Relaxed structures: Hf3Rh3Ni2B

In Hf3Rh3Ni2B, a fraction x of the Hf atoms was replaced by Ti. Every composition used one cell of 9 atoms with 3 of these sites, and the atoms and the lattice relaxed.

Hf3Rh3Ni2B (P-62m), relaxed in vdW-DF2 (VASP):
{"group": "P-62m", "cell": {"a": 7.08, "c": 3.173}, "sites": [["B", "1a", 0, 0, 0], ["Hf", "3f", 0, 0.3993, 0], ["Ni", "2d", "1/3", "2/3", 0.5], ["Rh", "3g", 0, 0.768, 0.5]]}

Hf3Rh3Ni2B (P-62m), relaxed in HSE06 (our DFT code):
{"group": "P-62m", "cell": {"a": 6.918, "c": 3.057}, "sites": [["B", "1a", 0, 0, 0], ["Hf", "3f", 0, 0.4011, 0], ["Ni", "2d", "1/3", "2/3", 0.5], ["Rh", "3g", 0, 0.769, 0.5]]}

Hf2TiRh3Ni2B (Amm2), relaxed in PBEsol (our DFT code):
{"group": "Amm2", "cell": {"a": 3.007, "b": 11.793, "c": 6.824}, "sites": [["B", "2a", 0, 0, 0.0015], ["Hf", "4d", 0, 0.2008, 0.8001], ["Ni", "4e", 0.5, 0.1601, 0.4972], ["Rh", "2b", 0.5, 0, 0.766], ["Rh", "4e", 0.5, 0.1166, 0.1199], ["Ti", "2a", 0, 0, 0.3981]]}

Hf2TiRh3Ni2B (Amm2), relaxed in vdW-DF2 (VASP):
{"group": "Amm2", "cell": {"a": 3.109, "b": 12.157, "c": 7.049}, "sites": [["B", "2a", 0, 0, 0.0015], ["Hf", "4d", 0, 0.2007, 0.8005], ["Ni", "4e", 0.5, 0.1597, 0.4971], ["Rh", "2b", 0.5, 0, 0.7673], ["Rh", "4e", 0.5, 0.1166, 0.1193], ["Ti", "2a", 0, 0, 0.3975]]}

Hf2TiRh3Ni2B (Amm2), relaxed in HSE06 (our DFT code):
{"group": "Amm2", "cell": {"a": 3.004, "b": 11.854, "c": 6.859}, "sites": [["B", "2a", 0, 0, 0.0017], ["Hf", "4d", 0, 0.2014, 0.7997], ["Ni", "4e", 0.5, 0.1601, 0.4971], ["Rh", "2b", 0.5, 0, 0.7675], ["Rh", "4e", 0.5, 0.1158, 0.1192], ["Ti", "2a", 0, 0, 0.3988]]}

HfTi2Rh3Ni2B (Amm2), relaxed in PBEsol (our DFT code):
{"group": "Amm2", "cell": {"a": 2.95, "b": 11.713, "c": 6.748}, "sites": [["B", "2a", 0, 0, 0.0013], ["Hf", "2a", 0, 0, 0.5985], ["Ni", "4e", 0.5, 0.1719, 0.4973], ["Rh", "2b", 0.5, 0, 0.2367], ["Rh", "4e", 0.5, 0.1195, 0.8842], ["Ti", "4d", 0, 0.1995, 0.2001]]}

Ti3Rh3Ni2B (P-62m), relaxed in PBEsol (our DFT code):
{"group": "P-62m", "cell": {"a": 6.689, "c": 2.889}, "sites": [["B", "1a", 0, 0, 0], ["Ni", "2d", "1/3", "2/3", 0.5], ["Rh", "3g", 0, 0.7601, 0.5], ["Ti", "3f", 0, 0.3999, 0]]}

Ti3Rh3Ni2B (P-62m), relaxed in vdW-DF2 (VASP):
{"group": "P-62m", "cell": {"a": 6.908, "c": 2.985}, "sites": [["B", "1a", 0, 0, 0], ["Ni", "2d", "1/3", "2/3", 0.5], ["Rh", "3g", 0, 0.761, 0.5], ["Ti", "3f", 0, 0.4, 0]]}

Ti3Rh3Ni2B (P-62m), relaxed in HSE06 (our DFT code):
{"group": "P-62m", "cell": {"a": 6.706, "c": 2.886}, "sites": [["B", "1a", 0, 0, 0], ["Ni", "2d", "1/3", "2/3", 0.5], ["Rh", "3g", 0, 0.7616, 0.5], ["Ti", "3f", 0, 0.4012, 0]]}
